Relaxed structures from a DFT study of these cases:
- Mo(CO)6 adsorbed on a full inhibitor layer of (dimethylamino)trimethylsilane (bound by SiMe3(NMe2) + H* → SiC3H9* + C2H7N; 2.7 per nm²), less one molecule per cell, on amorphous Al2O3 with 7.2 OH per nm²
- the reaction Mo(CO)6 → Mo(CO)5* + CO at a full inhibitor layer of (dimethylamino)trimethylsilane (bound by SiMe3(NMe2) + H* → SiC3H9* + C2H7N; 2.7 per nm²), less one molecule per cell, on amorphous Al2O3 with 7.2 OH per nm²
- the reaction Mo(CO)6 → Mo(CO)5* + CO at a full inhibitor layer of (dimethylamino)trimethylsilane (bound by SiMe3(NMe2) + H* → SiC3H9* + C2H7N; 2.7 per nm²) on amorphous Al2O3 with 7.2 OH per nm²
- Mo(CO)6 adsorbed on a full inhibitor layer of (dimethylamino)trimethylsilane (bound by SiMe3(NMe2) + H* → SiC3H9* + C2H7N; 2.7 per nm²) on amorphous Al2O3 with 7.2 OH per nm²

They can include metastable forms and reference structures, such as a clean host or a free molecule. Learned potentials proposed many of the starting structures, and made any amorphous part.

A slab (Al36C15H38MoO67Si3), relaxed in r2SCAN+rVV10 with the first 52 atoms held:
160
Lattice="10.3634 0 0 -0.0736 10.699 0 0 0 32.5" pbc="T T F"
H 0.559 4.656 6
H 9.607 0.713 6.199
H 5.632 10.403 6.731
O 0.467 5.129 6.829
O 9.748 10.666 6.761
H 9.216 6.821 7.071
O 5.081 10.394 7.52
H 5.85 3.325 7.611
H 1.074 0.032 7.696
O 8.667 6.339 7.703
O 9.895 2.857 7.856
O 7.309 9.059 7.923
O 7.394 1.112 8.008
O 5.21 2.731 8.013
O 2.407 3.369 8.13
Al 9.449 4.684 8.081
Al 1.776 5.05 8.104
O 2.843 6.349 8.106
Al 8.641 10.293 8.097
O 1.708 0.529 8.281
Al 1.059 2.227 8.485
Al 5.694 1.061 8.626
O 7.882 4.029 8.639
O 9.609 8.793 8.656
Al 8.473 2.212 8.85
Al 5.698 9.097 8.78
Al 8.071 7.672 8.858
O 3.776 9.044 9.201
Al 3.864 3.176 9.336
O 0.419 4.942 9.326
O 9.387 0.712 9.424
Al 3.141 7.388 9.432
O 4.031 1.361 9.509
O 6.329 7.542 9.528
Al 2.936 10.63 9.5
O 5.972 10.427 9.972
Al 6.879 4.149 10.114
O 0.801 2.328 10.245
O 5.134 4.168 10.174
Al 10.305 8.272 10.16
O 1.593 7.613 10.329
O 9.011 7.104 10.36
O 7.605 2.534 10.503
O 2.728 4.054 10.619
Al 0.226 0.58 10.739
O 4.096 6.629 10.674
Al 0.954 4.024 10.781
O 1.936 10.629 10.955
O 7.274 5.504 11.122
Al 5.875 6.843 11.183
O 9.971 9.604 11.252
Al 4.009 4.947 11.604
Al 5.87 10.11 11.641
Al 8.888 5.932 11.715
O 10.037 4.524 11.935
Al 8.012 1.804 12.088
Al 1.989 7.278 12.068
O 9.728 1.297 12.236
O 6.368 8.462 12.236
O 2.479 5.661 12.542
O 4.384 10.548 12.514
O 6.866 0.547 12.59
O 5.24 5.973 12.617
O 0.262 7.414 12.624
Al 2.54 10.392 12.679
O 4.538 3.57 12.757
Al 10.097 9.122 12.897
O 2.72 8.545 13.058
O 7.659 3.122 13.176
O 2.314 1.407 13.301
O 8.587 5.895 13.523
O 0.862 10.229 13.559
Al 3.544 2.52 13.741
Al 0.35 1.197 13.772
Al 6.042 3.357 13.774
Al 9.618 4.294 13.792
Al 7.092 8.528 13.928
O 8.835 8.587 13.949
Al 5.44 0.222 14.028
Al 2.239 5.399 14.273
Al 5.167 6.158 14.319
O 0.228 2.869 14.402
Al 9.948 6.997 14.386
O 5.106 1.899 14.472
O 0.526 5.463 14.459
H 1.623 3.327 14.711
O 2.58 3.707 14.655
O 3.509 6.541 14.843
O 6.043 4.717 14.907
O 6.498 7.168 14.865
Al 2.849 8.299 14.936
O 4.055 9.824 14.914
O 6.726 10.049 14.866
O 9.362 0.905 15.093
O 1.003 7.972 15.115
Al 7.645 5.618 15.253
O 8.639 4.104 15.372
Al 9.404 2.585 15.859
O 8.941 6.759 15.9
H 4.186 9.897 15.872
Al 8.067 10.632 15.925
O 1.771 0.879 16.137
H 0.914 8.053 16.076
H 8.679 7.59 16.341
O 2.852 8.432 16.714
C 2.54 0.581 16.909
O 3.898 3.089 16.922
H 2.23 4.648 16.881
H 0.659 5.487 16.851
H 5.937 8.92 16.922
O 7.746 1.39 17.006
O 8.567 9.375 17.014
H 4.713 6.036 17.266
O 10.12 2.688 17.428
O 7.253 5.35 17.401
H 5.067 10.383 17.447
C 4.874 2.887 17.486
C 1.405 5.015 17.49
H 8.467 1.373 17.662
C 5.317 9.349 17.711
C 7.121 4.292 17.874
H 0.702 7.729 18.036
Si 3.827 8.258 18.009
H 1.801 5.775 18.161
C 4.491 6.521 18.219
H 9.609 6.761 18.274
Si 0.612 3.64 18.462
H 0.791 10.585 18.494
C 10.147 7.641 18.62
Si 9.129 9.184 18.561
H 5.931 9.406 18.602
Mo 6.465 2.581 18.666
H 2.497 1.985 18.809
H 3.803 5.876 18.765
H 5.417 6.564 18.797
H 9.888 0.894 18.982
C 10.231 10.592 19.072
C 1.899 2.666 19.412
H 9.06 4.949 19.519
C 5.351 1.142 19.627
C 2.995 8.698 19.615
H 2.55 9.693 19.622
H 0.085 7.459 19.654
H 7.18 8.131 19.746
C 9.971 4.438 19.828
H 2.588 3.373 19.886
H 2.221 7.972 19.867
C 7.84 8.987 19.902
C 5.615 3.721 20.003
H 7.226 9.871 20.084
H 0.142 10.454 20.122
H 1.439 2.08 20.21
C 7.826 2.108 20.155
O 4.661 0.539 20.309
H 0.259 5.19 20.283
H 3.741 8.668 20.413
H 9.721 3.734 20.618
O 5.127 4.388 20.805
H 8.399 8.799 20.824
O 8.368 1.781 21.107

A slab (Al36C14H38MoO66Si3), relaxed in r2SCAN+rVV10 with the first 52 atoms held:
158
Lattice="10.3634 0 0 -0.0736 10.699 0 0 0 32.5" pbc="T T F"
H 0.559 4.656 6
H 9.607 0.713 6.199
H 5.632 10.403 6.731
O 0.467 5.129 6.829
O 9.748 10.666 6.761
H 9.216 6.821 7.071
O 5.081 10.394 7.52
H 5.85 3.325 7.611
H 1.074 0.032 7.696
O 8.667 6.339 7.703
O 9.895 2.857 7.856
O 7.309 9.059 7.923
O 7.394 1.112 8.008
O 5.21 2.731 8.013
O 2.407 3.369 8.13
Al 9.449 4.684 8.081
Al 1.776 5.05 8.104
O 2.843 6.349 8.106
Al 8.641 10.293 8.097
O 1.708 0.529 8.281
Al 1.059 2.227 8.485
Al 5.694 1.061 8.626
O 7.882 4.029 8.639
O 9.609 8.793 8.656
Al 8.473 2.212 8.85
Al 5.698 9.097 8.78
Al 8.071 7.672 8.858
O 3.776 9.044 9.201
Al 3.864 3.176 9.336
O 0.419 4.942 9.326
O 9.387 0.712 9.424
Al 3.141 7.388 9.432
O 4.031 1.361 9.509
O 6.329 7.542 9.528
Al 2.936 10.63 9.5
O 5.972 10.427 9.972
Al 6.879 4.149 10.114
O 0.801 2.328 10.245
O 5.134 4.168 10.174
Al 10.305 8.272 10.16
O 1.593 7.613 10.329
O 9.011 7.104 10.36
O 7.605 2.534 10.503
O 2.728 4.054 10.619
Al 0.226 0.58 10.739
O 4.096 6.629 10.674
Al 0.954 4.024 10.781
O 1.936 10.629 10.955
O 7.274 5.504 11.122
Al 5.875 6.843 11.183
O 9.971 9.604 11.252
Al 4.009 4.947 11.604
Al 5.876 10.11 11.641
Al 8.889 5.932 11.712
O 10.044 4.525 11.938
Al 8.01 1.803 12.083
Al 1.99 7.275 12.071
O 9.73 1.305 12.237
O 6.363 8.453 12.222
O 4.386 10.538 12.513
O 6.875 0.545 12.582
O 2.48 5.655 12.552
O 5.234 5.971 12.613
O 0.264 7.408 12.629
Al 2.542 10.393 12.699
O 4.522 3.566 12.751
Al 10.098 9.115 12.897
O 2.713 8.543 13.066
O 7.66 3.128 13.159
O 2.307 1.415 13.333
O 8.592 5.892 13.516
O 0.851 10.234 13.569
Al 6.041 3.355 13.749
Al 0.343 1.202 13.766
Al 3.547 2.523 13.761
Al 9.629 4.301 13.784
Al 7.083 8.514 13.91
O 8.824 8.579 13.935
Al 5.406 0.221 14.039
Al 2.247 5.407 14.284
Al 5.153 6.159 14.314
O 0.249 2.872 14.414
Al 9.934 6.993 14.399
O 5.12 1.908 14.456
O 0.533 5.463 14.475
O 2.63 3.724 14.721
H 1.689 3.34 14.795
O 6.681 10.022 14.838
O 6.028 4.712 14.878
O 3.502 6.562 14.852
O 6.488 7.159 14.852
O 3.919 9.947 14.913
Al 2.824 8.324 14.951
O 9.342 0.921 15.115
O 0.981 7.98 15.128
Al 7.626 5.603 15.239
O 8.635 4.099 15.349
Al 9.426 2.605 15.827
O 8.908 6.731 15.899
H 3.879 10.132 15.863
Al 8.031 10.598 15.901
H 0.868 8.118 16.08
H 8.644 7.582 16.311
O 2.851 8.481 16.72
H 0.846 5.274 16.811
O 3.526 1.913 16.882
H 5.941 8.782 16.881
O 8.591 9.265 16.867
O 7.575 1.226 17.032
H 2.323 4.307 17.064
O 7.096 5.205 17.349
H 4.494 5.933 17.324
C 4.516 2.186 17.4
H 5.207 10.292 17.438
O 9.951 2.665 17.466
H 8.343 1.397 17.605
C 1.476 4.786 17.558
C 6.807 4.139 17.725
C 5.38 9.243 17.695
H 1.071 10.266 17.755
H 0.679 7.41 17.925
Si 3.829 8.26 18.007
H 1.868 5.558 18.217
H 10.342 0.762 18.313
C 4.396 6.495 18.255
H 9.489 6.667 18.298
Si 9.321 9.158 18.351
Mo 6.185 2.418 18.542
Si 0.478 3.557 18.537
C 10.139 7.507 18.529
C 0.269 10.451 18.478
H 6.021 9.238 18.573
H 5.373 6.515 18.743
H 3.731 5.936 18.91
H 2.231 1.81 18.992
H 8.875 4.894 19.445
H 0.711 10.42 19.474
C 1.629 2.51 19.569
H 0.086 7.411 19.572
C 3.032 8.779 19.607
H 2.791 9.84 19.649
C 5.394 0.96 19.759
C 5.236 3.554 19.821
C 9.813 4.474 19.806
H 2.117 8.215 19.793
C 8.144 9.306 19.794
H 7.504 10.186 19.757
C 7.688 2.174 19.917
H 7.506 8.425 19.893
H 2.305 3.188 20.1
H 0.059 5.304 20.169
H 1.083 1.942 20.325
H 3.723 8.565 20.427
O 4.945 0.343 20.61
O 4.702 4.199 20.612
H 9.6 3.847 20.669
H 8.741 9.379 20.709
O 8.38 1.867 20.775

A slab (Al36C12H30MoO67Si2), relaxed in r2SCAN+rVV10 with the first 52 atoms held:
148
Lattice="10.3634 0 0 -0.0736 10.699 0 0 0 30" pbc="T T F"
H 0.559 4.656 6
H 9.607 0.713 6.199
H 5.632 10.403 6.731
O 0.467 5.129 6.829
O 9.748 10.666 6.761
H 9.216 6.821 7.071
O 5.081 10.394 7.52
H 5.85 3.325 7.611
H 1.074 0.032 7.696
O 8.667 6.339 7.703
O 9.895 2.857 7.856
O 7.309 9.059 7.923
O 7.394 1.112 8.008
O 5.21 2.731 8.013
O 2.407 3.369 8.13
Al 9.449 4.684 8.081
Al 1.776 5.05 8.104
O 2.843 6.349 8.106
Al 8.641 10.293 8.097
O 1.708 0.529 8.281
Al 1.059 2.227 8.485
Al 5.694 1.061 8.626
O 7.882 4.029 8.639
O 9.609 8.793 8.656
Al 8.473 2.212 8.85
Al 5.698 9.097 8.78
Al 8.071 7.672 8.858
O 3.776 9.044 9.201
Al 3.864 3.176 9.336
O 0.419 4.942 9.326
O 9.387 0.712 9.424
Al 3.141 7.388 9.432
O 4.031 1.361 9.509
O 6.329 7.542 9.528
Al 2.936 10.63 9.5
O 5.972 10.427 9.972
Al 6.879 4.149 10.114
O 0.801 2.328 10.245
O 5.134 4.168 10.174
Al 10.305 8.272 10.16
O 1.593 7.613 10.329
O 9.011 7.104 10.36
O 7.605 2.534 10.503
O 2.728 4.054 10.619
Al 0.226 0.58 10.739
O 4.096 6.629 10.674
Al 0.954 4.024 10.781
O 1.936 10.629 10.955
O 7.274 5.504 11.122
Al 5.875 6.843 11.183
O 9.971 9.604 11.252
Al 4.009 4.947 11.604
Al 5.877 10.124 11.642
Al 8.892 5.924 11.7
O 10.067 4.549 11.956
Al 8.008 1.817 12.091
Al 1.998 7.278 12.081
O 9.73 1.31 12.216
O 6.368 8.454 12.192
O 4.379 10.548 12.506
O 6.871 0.559 12.576
O 2.477 5.649 12.565
O 5.237 5.972 12.617
O 0.291 7.443 12.673
Al 2.544 10.398 12.687
O 4.489 3.6 12.809
Al 10.1 9.143 12.901
O 2.754 8.53 13.071
O 7.604 3.122 13.171
O 2.298 1.438 13.31
O 8.629 5.939 13.501
O 0.893 10.235 13.528
Al 0.374 1.219 13.74
Al 3.505 2.547 13.799
Al 6.013 3.339 13.807
Al 9.703 4.345 13.829
Al 7.076 8.52 13.869
Al 5.358 0.232 14.045
O 8.827 8.618 13.961
Al 2.261 5.388 14.298
Al 5.144 6.152 14.32
O 0.216 2.886 14.388
Al 9.967 7.053 14.444
O 5.056 1.912 14.501
O 0.56 5.525 14.538
O 2.58 3.709 14.808
O 6.501 7.154 14.798
O 6.627 9.996 14.778
H 1.619 3.336 14.851
O 6.037 4.725 14.927
O 3.501 6.54 14.872
Al 2.863 8.336 14.941
O 3.895 9.979 14.919
O 9.45 0.831 14.993
Al 7.651 5.637 15.08
O 1.003 8.05 15.195
O 8.644 4.171 15.336
Al 8.026 10.664 15.704
Al 9.234 2.527 15.792
O 8.864 6.769 15.926
H 3.983 10.035 15.884
H 0.84 8.341 16.102
O 7.608 1.629 16.253
H 8.548 7.624 16.28
O 3.109 8.504 16.703
H 6.94 1.891 16.887
O 8.385 9.448 16.876
H 0.87 5.575 17.093
H 3.084 7.688 17.207
O 1.437 0.284 17.304
O 10.047 2.659 17.309
O 5.428 0.244 17.444
H 2.106 4.463 17.71
H 8.315 5.306 17.859
C 1.19 5.003 17.969
C 2.065 0.238 18.254
C 4.738 0.166 18.362
H 5.965 8.483 18.355
Si 10.201 3.799 18.456
H 9.959 7.336 18.453
Si 8.341 9.211 18.503
H 7.027 7.111 18.644
C 8.584 4.708 18.73
H 1.431 5.704 18.772
H 0.426 8.862 18.767
H 7.777 3.997 18.932
C 6.849 8.156 18.907
H 9.146 0.811 18.998
C 9.889 8.285 18.99
H 7.411 0.673 19.266
C 8.365 0.153 19.389
H 8.646 5.382 19.589
O 3.233 7.607 19.696
C 3.241 8.748 19.726
Mo 3.382 0.099 19.842
C 3.556 2.143 20.015
H 1.004 2.22 19.979
H 6.612 8.181 19.975
C 0.262 3.009 20.099
O 3.716 3.268 20.111
H 9.899 8.058 20.06
H 8.531 0.025 20.462
H 9.744 2.56 20.563
H 0.669 3.746 20.796
C 1.828 0.027 21.22
C 4.767 10.592 21.271
O 0.88 10.658 21.947
O 5.608 10.462 22.032

A slab (Al36C12H30MoO67Si2), relaxed in r2SCAN+rVV10 with the first 52 atoms held:
148
Lattice="10.3634 0 0 -0.0736 10.699 0 0 0 30" pbc="T T F"
H 0.559 4.656 6
H 9.607 0.713 6.199
H 5.632 10.403 6.731
O 0.467 5.129 6.829
O 9.748 10.666 6.761
H 9.216 6.821 7.071
O 5.081 10.394 7.52
H 5.85 3.325 7.611
H 1.074 0.032 7.696
O 8.667 6.339 7.703
O 9.895 2.857 7.856
O 7.309 9.059 7.923
O 7.394 1.112 8.008
O 5.21 2.731 8.013
O 2.407 3.369 8.13
Al 9.449 4.684 8.081
Al 1.776 5.05 8.104
O 2.843 6.349 8.106
Al 8.641 10.293 8.097
O 1.708 0.529 8.281
Al 1.059 2.227 8.485
Al 5.694 1.061 8.626
O 7.882 4.029 8.639
O 9.609 8.793 8.656
Al 8.473 2.212 8.85
Al 5.698 9.097 8.78
Al 8.071 7.672 8.858
O 3.776 9.044 9.201
Al 3.864 3.176 9.336
O 0.419 4.942 9.326
O 9.387 0.712 9.424
Al 3.141 7.388 9.432
O 4.031 1.361 9.509
O 6.329 7.542 9.528
Al 2.936 10.63 9.5
O 5.972 10.427 9.972
Al 6.879 4.149 10.114
O 0.801 2.328 10.245
O 5.134 4.168 10.174
Al 10.305 8.272 10.16
O 1.593 7.613 10.329
O 9.011 7.104 10.36
O 7.605 2.534 10.503
O 2.728 4.054 10.619
Al 0.226 0.58 10.739
O 4.096 6.629 10.674
Al 0.954 4.024 10.781
O 1.936 10.629 10.955
O 7.274 5.504 11.122
Al 5.875 6.843 11.183
O 9.971 9.604 11.252
Al 4.009 4.947 11.604
Al 5.886 10.119 11.641
Al 8.89 5.926 11.715
O 10.064 4.548 11.961
Al 8.011 1.817 12.09
Al 1.993 7.282 12.077
O 9.73 1.315 12.204
O 6.369 8.447 12.196
O 4.381 10.541 12.49
O 6.872 0.561 12.579
O 2.479 5.658 12.559
O 5.236 5.977 12.621
O 0.278 7.44 12.669
Al 2.545 10.398 12.692
O 4.51 3.59 12.783
Al 10.094 9.146 12.904
O 2.749 8.53 13.068
O 7.633 3.119 13.187
O 2.291 1.448 13.272
O 8.617 5.924 13.529
O 0.888 10.241 13.533
Al 0.366 1.224 13.721
Al 3.51 2.545 13.765
Al 6.024 3.339 13.793
Al 9.677 4.335 13.841
Al 7.066 8.497 13.876
Al 5.341 0.231 14.031
O 8.815 8.627 13.963
Al 2.261 5.402 14.288
Al 5.153 6.144 14.324
O 0.212 2.878 14.403
Al 9.966 7.039 14.434
O 5.057 1.913 14.487
O 0.559 5.511 14.534
O 2.58 3.715 14.748
H 1.617 3.339 14.786
O 6.501 7.145 14.834
O 6.587 9.976 14.775
O 9.405 0.826 14.944
O 6.035 4.71 14.919
O 3.507 6.548 14.88
Al 2.859 8.344 14.942
O 3.834 10.028 14.888
Al 7.651 5.631 15.184
O 1.004 8.041 15.173
O 8.65 4.154 15.384
Al 8.003 10.65 15.665
Al 9.206 2.495 15.796
H 3.789 10.194 15.845
O 8.913 6.787 15.928
H 1.878 1.119 15.986
H 0.846 8.318 16.084
O 7.559 1.599 16.248
H 8.608 7.635 16.301
H 3.297 1.845 16.745
O 3.063 8.589 16.693
C 2.313 1.415 16.945
H 6.882 1.86 16.872
H 1.199 4.863 16.872
O 8.36 9.481 16.886
O 10.026 2.447 17.318
H 3.008 7.847 17.295
O 7.018 5.538 17.42
H 2.458 0.489 17.509
H 2.793 4.506 17.567
C 1.714 4.392 17.713
Si 1.174 2.598 17.877
H 5.982 7.895 17.948
H 5.53 9.551 18.262
O 5.091 2.082 18.494
C 6.663 5.255 18.475
Si 7.984 9.296 18.474
H 1.43 4.952 18.608
H 9.1 7.066 18.649
C 6.197 8.75 18.593
H 9.159 0.73 19.135
C 5.281 3.01 19.137
H 10.193 8.381 19.066
H 7.41 0.883 19.167
C 9.163 8.025 19.171
C 8.238 0.208 19.4
O 3.386 6.577 19.555
H 5.907 8.497 19.616
C 1.291 2.147 19.69
C 4.225 5.836 19.771
H 1.05 1.097 19.872
H 2.315 2.31 20.044
Mo 5.846 4.648 20.223
H 8.988 7.85 20.234
H 0.628 2.757 20.305
H 8.23 0.044 20.481
C 7.556 3.647 20.791
O 8.511 3.145 21.154
C 6.586 6.243 21.296
C 4.82 3.914 21.864
O 7.017 7.106 21.903
O 4.23 3.489 22.741

A slab (Al36C12H30MoO67Si2), relaxed in r2SCAN+rVV10 with the first 52 atoms held:
148
Lattice="10.3634 0 0 -0.0736 10.699 0 0 0 30" pbc="T T F"
H 0.559 4.656 6
H 9.607 0.713 6.199
H 5.632 10.403 6.731
O 0.467 5.129 6.829
O 9.748 10.666 6.761
H 9.216 6.821 7.071
O 5.081 10.394 7.52
H 5.85 3.325 7.611
H 1.074 0.032 7.696
O 8.667 6.339 7.703
O 9.895 2.857 7.856
O 7.309 9.059 7.923
O 7.394 1.112 8.008
O 5.21 2.731 8.013
O 2.407 3.369 8.13
Al 9.449 4.684 8.081
Al 1.776 5.05 8.104
O 2.843 6.349 8.106
Al 8.641 10.293 8.097
O 1.708 0.529 8.281
Al 1.059 2.227 8.485
Al 5.694 1.061 8.626
O 7.882 4.029 8.639
O 9.609 8.793 8.656
Al 8.473 2.212 8.85
Al 5.698 9.097 8.78
Al 8.071 7.672 8.858
O 3.776 9.044 9.201
Al 3.864 3.176 9.336
O 0.419 4.942 9.326
O 9.387 0.712 9.424
Al 3.141 7.388 9.432
O 4.031 1.361 9.509
O 6.329 7.542 9.528
Al 2.936 10.63 9.5
O 5.972 10.427 9.972
Al 6.879 4.149 10.114
O 0.801 2.328 10.245
O 5.134 4.168 10.174
Al 10.305 8.272 10.16
O 1.593 7.613 10.329
O 9.011 7.104 10.36
O 7.605 2.534 10.503
O 2.728 4.054 10.619
Al 0.226 0.58 10.739
O 4.096 6.629 10.674
Al 0.954 4.024 10.781
O 1.936 10.629 10.955
O 7.274 5.504 11.122
Al 5.875 6.843 11.183
O 9.971 9.604 11.252
Al 4.009 4.947 11.604
Al 5.876 10.124 11.642
Al 8.893 5.924 11.7
O 10.067 4.549 11.955
Al 8.009 1.818 12.092
Al 1.999 7.278 12.081
O 9.73 1.309 12.217
O 6.368 8.455 12.193
O 4.378 10.549 12.506
O 6.869 0.562 12.577
O 2.478 5.649 12.565
O 5.237 5.972 12.617
O 0.292 7.442 12.673
Al 2.544 10.398 12.687
O 4.49 3.599 12.809
Al 10.1 9.143 12.9
O 2.755 8.531 13.071
O 7.606 3.123 13.171
O 2.299 1.437 13.312
O 8.629 5.938 13.501
O 0.893 10.235 13.528
Al 0.375 1.218 13.742
Al 3.506 2.547 13.8
Al 6.014 3.34 13.807
Al 9.702 4.344 13.829
Al 7.077 8.521 13.87
Al 5.362 0.233 14.044
O 8.828 8.616 13.96
Al 2.261 5.389 14.299
Al 5.145 6.153 14.32
O 0.216 2.886 14.387
Al 9.968 7.052 14.443
O 5.058 1.912 14.502
O 0.56 5.524 14.538
O 2.58 3.709 14.807
O 6.501 7.154 14.798
O 6.631 9.999 14.777
H 1.62 3.336 14.85
O 6.038 4.726 14.927
O 3.502 6.541 14.873
Al 2.864 8.337 14.941
O 3.902 9.974 14.921
O 9.454 0.83 14.996
Al 7.652 5.636 15.081
O 1.004 8.047 15.194
O 8.645 4.171 15.338
Al 8.028 10.664 15.708
Al 9.239 2.528 15.795
O 8.863 6.77 15.925
H 3.991 10.029 15.886
H 0.85 8.32 16.108
O 7.615 1.629 16.26
H 8.546 7.626 16.276
O 3.102 8.505 16.706
H 6.945 1.893 16.89
O 8.383 9.442 16.875
H 0.937 5.545 17.081
H 3.088 7.688 17.207
O 1.493 0.329 17.325
O 10.061 2.661 17.306
O 5.461 0.232 17.451
H 2.159 4.426 17.714
H 8.407 5.364 17.875
C 1.247 4.977 17.964
C 2.112 0.26 18.279
C 4.778 0.156 18.374
H 10.014 7.322 18.39
Si 10.24 3.794 18.455
H 6.01 8.536 18.548
Si 8.406 9.201 18.502
H 7.054 7.122 18.595
H 0.502 8.847 18.646
C 8.641 4.732 18.732
H 1.491 5.684 18.762
H 7.813 4.035 18.892
C 9.975 8.276 18.92
H 9.198 0.814 18.963
C 6.937 8.142 18.968
H 7.48 0.642 19.312
C 8.449 0.142 19.39
H 8.7 5.375 19.614
O 3.252 7.599 19.696
C 3.27 8.739 19.732
Mo 3.429 0.09 19.863
H 1.034 2.2 19.973
H 10.039 8.057 19.99
C 3.612 2.13 20.062
C 0.299 2.996 20.095
H 6.817 8.075 20.053
O 3.769 3.254 20.173
H 8.666 0.019 20.454
H 9.778 2.554 20.559
H 0.714 3.728 20.792
C 1.889 0.023 21.255
C 4.824 10.558 21.28
O 5.672 10.414 22.031
O 0.952 10.66 21.995

A slab (Al36C6H30O61Si2), relaxed in r2SCAN+rVV10 with the first 52 atoms held:
135
Lattice="10.3634 0 0 -0.0736 10.699 0 0 0 27.5" pbc="T T F"
H 0.559 4.656 6
H 9.607 0.713 6.199
H 5.632 10.403 6.731
O 0.467 5.129 6.829
O 9.748 10.666 6.761
H 9.216 6.821 7.071
O 5.081 10.394 7.52
H 5.85 3.325 7.611
H 1.074 0.032 7.696
O 8.667 6.339 7.703
O 9.895 2.857 7.856
O 7.309 9.059 7.923
O 7.394 1.112 8.008
O 5.21 2.731 8.013
O 2.407 3.369 8.13
Al 9.449 4.684 8.081
Al 1.776 5.05 8.104
O 2.843 6.349 8.106
Al 8.641 10.293 8.097
O 1.708 0.529 8.281
Al 1.059 2.227 8.485
Al 5.694 1.061 8.626
O 7.882 4.029 8.639
O 9.609 8.793 8.656
Al 8.473 2.212 8.85
Al 5.698 9.097 8.78
Al 8.071 7.672 8.858
O 3.776 9.044 9.201
Al 3.864 3.176 9.336
O 0.419 4.942 9.326
O 9.387 0.712 9.424
Al 3.141 7.388 9.432
O 4.031 1.361 9.509
O 6.329 7.542 9.528
Al 2.936 10.63 9.5
O 5.972 10.427 9.972
Al 6.879 4.149 10.114
O 0.801 2.328 10.245
O 5.134 4.168 10.174
Al 10.305 8.272 10.16
O 1.593 7.613 10.329
O 9.011 7.104 10.36
O 7.605 2.534 10.503
O 2.728 4.054 10.619
Al 0.226 0.58 10.739
O 4.096 6.629 10.674
Al 0.954 4.024 10.781
O 1.936 10.629 10.955
O 7.274 5.504 11.122
Al 5.875 6.843 11.183
O 9.971 9.604 11.252
Al 4.009 4.947 11.604
Al 5.879 10.122 11.641
Al 8.893 5.927 11.702
O 10.065 4.55 11.953
Al 8.006 1.817 12.091
Al 1.993 7.276 12.081
O 9.727 1.312 12.204
O 6.369 8.455 12.198
O 4.38 10.544 12.5
O 6.87 0.558 12.58
O 2.479 5.65 12.568
O 5.236 5.975 12.621
O 0.28 7.434 12.668
Al 2.546 10.395 12.687
O 4.496 3.598 12.802
Al 10.098 9.137 12.902
O 2.746 8.53 13.072
O 7.608 3.121 13.176
O 2.299 1.438 13.298
O 8.623 5.927 13.509
O 0.889 10.236 13.527
Al 0.374 1.221 13.716
Al 3.507 2.546 13.788
Al 6.013 3.342 13.807
Al 9.698 4.341 13.824
Al 7.071 8.522 13.878
Al 5.357 0.234 14.039
O 8.823 8.612 13.963
Al 2.259 5.394 14.302
Al 5.143 6.158 14.324
O 0.22 2.885 14.36
Al 9.957 7.044 14.448
O 5.058 1.913 14.497
O 0.556 5.521 14.535
H 1.621 3.335 14.832
O 2.581 3.709 14.791
O 6.502 7.154 14.806
O 6.623 10.004 14.791
O 9.427 0.836 14.95
O 6.036 4.726 14.928
O 3.498 6.553 14.88
Al 2.85 8.343 14.946
O 3.888 9.999 14.908
Al 7.652 5.623 15.092
O 0.987 8.043 15.188
O 8.65 4.154 15.354
Al 8.036 10.662 15.701
Al 9.269 2.514 15.781
O 8.86 6.75 15.941
H 3.903 10.079 15.878
H 0.813 8.382 16.077
O 7.645 1.61 16.331
H 8.536 7.603 16.292
O 3.059 8.604 16.692
O 8.406 9.442 16.859
H 0.961 5.506 17.044
H 7.097 1.862 17.076
O 10.224 2.559 17.213
H 2.909 7.886 17.307
H 2.384 4.494 17.378
C 1.466 4.906 17.807
H 8.669 4.971 18.348
H 0.108 7.667 18.278
Si 0.313 3.554 18.413
H 0.713 9.332 18.407
Si 8.592 9.254 18.483
H 1.747 5.567 18.632
H 7.503 7.026 18.588
H 6.326 8.322 18.826
C -0.038 8.629 18.781
H 8.993 0.972 18.895
C 9.163 4.391 19.133
C 7.342 7.996 19.063
C 8.378 0.187 19.342
H 7.328 0.488 19.272
H 2.058 2.037 19.293
H 8.446 3.663 19.523
C 1.2 2.56 19.724
H 0.163 8.468 19.844
H 9.411 5.08 19.944
H 7.4 7.839 20.143
H 0.547 1.807 20.17
H 8.624 0.127 20.406
H 1.57 3.198 20.53
